Relaxed surfaces of TlTaF8 (Cmmm)

Miller indices refer to the conventional cell with roughly a = 6.0 Å, b = 7.5 Å, c = 6.2 Å. A slab's termination, or an adsorbate's site, needn't be the most stable one. Unless it was free, the lattice is the bulk crystal's, which may come from another functional.

A (010) slab (24 F, 3 Ta and 3 Tl atoms), relaxed in r2SCAN+rVV10:
30
Lattice="6.1922 0 0 0 5.9561 0 0 0 26.336" pbc="T T F"
F 3.096 2.978 7.472
F 0 0 7.601
F 1.738 1.622 9.343
F 4.454 1.622 9.343
Ta 3.096 2.978 9.328
F 1.738 4.334 9.343
F 4.454 4.334 9.343
Tl 0 0 9.538
F 0 2.978 11.206
F 3.096 2.978 11.22
F 3.096 0 11.285
F 0 0 11.494
Ta 3.096 0 13.168
F 1.753 1.367 13.168
F 4.439 1.367 13.168
Tl 0 2.978 13.168
F 1.753 4.589 13.168
F 4.439 4.589 13.168
F 0 0 14.842
F 3.096 0 15.051
F 0 2.978 15.13
F 3.096 2.978 15.116
Tl 0 0 16.798
F 1.738 1.622 16.993
F 4.454 1.622 16.993
Ta 3.096 2.978 17.008
F 1.738 4.334 16.993
F 4.454 4.334 16.993
F 0 0 18.735
F 3.096 2.978 18.864

A (131) slab (40 F, 5 Ta and 5 Tl atoms), relaxed in r2SCAN+rVV10:
50
Lattice="7.8324 0 0 2.6309 8.1791 0 0 0 26.9403" pbc="T T F"
F 7.589 0.064 7.555
F 2.538 3.662 7.579
F 7.807 4.445 8.046
F 0.926 2.125 9.135
Ta 1.45 3.986 9.058
F 2.05 5.821 9.171
Tl 7.358 0.106 9.466
F 7.338 7.106 9.668
F 5.937 2.178 9.786
F 3.058 3.49 10.143
F 4.611 7.5 10.082
F 8.345 4.241 10.683
F 5.664 5.203 10.955
Ta 6.139 7.054 11.149
F 3.949 0.763 11.268
Tl 4.888 2.892 11.347
F 6.918 0.083 11.365
F 1.392 1.663 11.811
F 2.974 5.846 11.851
F 7.657 6.546 12.203
F 6.836 2.632 12.602
F 5.211 7.327 12.745
F 4.047 3.445 13.044
F 9.082 3.931 13.226
Ta 8.476 2.137 13.47
Tl 9.791 6.227 13.47
F 7.87 0.343 13.714
F 5.072 0.829 13.896
F 6.538 5.126 14.195
F 2.282 1.642 14.339
F 4.093 5.908 14.737
F 7.727 2.612 15.129
F 8.776 6.607 15.09
Tl 4.231 1.382 15.593
F 2.201 4.192 15.575
F 5.17 3.511 15.672
Ta 5.61 5.399 15.792
F 6.086 7.251 15.985
F 0.774 0.033 16.257
F 6.061 0.784 16.797
F 7.139 4.954 16.858
F 3.182 2.096 17.154
F 4.411 5.347 17.273
Tl 1.761 4.168 17.474
F 8.193 2.149 17.806
F 9.7 6.632 17.769
Ta 7.669 0.288 17.883
F 3.942 8.008 18.895
F 6.581 0.612 19.361
F 1.529 4.21 19.385

A (111) slab (24 F, 3 Ta and 3 Tl atoms), relaxed in r2SCAN+rVV10:
30
Lattice="4.7961 0 0 1.0978 7.7551 0 0 0 25.6842" pbc="T T F"
F 3.507 6.146 7.407
F 2.523 3.114 8.17
F 5.684 7.454 8.337
F 2.214 0.478 9.113
F 5.084 4.8 9.092
Ta 4.217 6.518 9.076
Tl 1.079 2.496 9.324
F 2.736 5.825 10.003
F 4.253 1.967 10.265
F 4.988 6.95 10.833
F 2.098 3.404 11.189
F 1.499 0.781 11.819
F 4.458 4.466 11.896
F 2.182 5.63 12.728
Tl 0 0 12.842
Ta 2.947 3.878 12.842
F 3.712 2.125 12.956
F 1.435 3.289 13.788
F 4.395 6.974 13.865
F 3.796 4.351 14.495
F 0.906 0.805 14.851
F 1.641 5.788 15.42
F 3.158 1.93 15.681
Tl 4.815 5.259 16.36
Ta 1.677 1.237 16.608
F 0.809 2.955 16.592
F 3.68 7.278 16.571
F 0.21 0.301 17.347
F 3.371 4.641 17.514
F 2.387 1.609 18.277

A (010) slab (40 F, 5 Ta and 5 Tl atoms), relaxed in r2SCAN+rVV10 with the first 14 atoms held:
50
Lattice="6.1922 0 0 0 5.9561 0 0 0 33.8551" pbc="T T F"
F 0 0 14.969
F 3.096 0 15.049
F 3.096 2.978 15.047
F 0 2.978 15.126
Tl 0 0 16.928
F 1.741 1.623 16.928
F 4.451 1.623 16.928
Ta 3.096 2.978 16.928
F 1.741 4.333 16.928
F 4.451 4.333 16.928
F 0 2.978 18.729
F 3.096 0 18.806
F 3.096 2.978 18.808
F 0 0 18.886
F 3.096 2.978 7.478
F 0 0 7.604
F 1.738 1.622 9.349
F 4.454 1.622 9.349
Ta 3.096 2.978 9.334
F 1.738 4.334 9.349
F 4.454 4.334 9.349
Tl 0 0 9.542
F 0 2.978 11.204
F 3.096 2.978 11.226
F 3.096 0 11.285
F 0 0 11.497
Ta 3.096 0 13.17
F 1.747 1.361 13.172
F 4.445 1.361 13.172
Tl 0 2.978 13.167
F 1.747 4.595 13.172
F 4.445 4.595 13.172
Ta 3.096 0 20.686
F 1.747 1.361 20.683
F 4.445 1.361 20.683
Tl 0 2.978 20.688
F 1.747 4.595 20.683
F 4.445 4.595 20.683
F 0 0 22.358
F 3.096 0 22.57
F 3.096 2.978 22.629
F 0 2.978 22.651
Tl 0 0 24.313
F 1.738 1.622 24.507
F 4.454 1.622 24.507
Ta 3.096 2.978 24.521
F 1.738 4.334 24.507
F 4.454 4.334 24.507
F 0 0 26.251
F 3.096 2.978 26.377
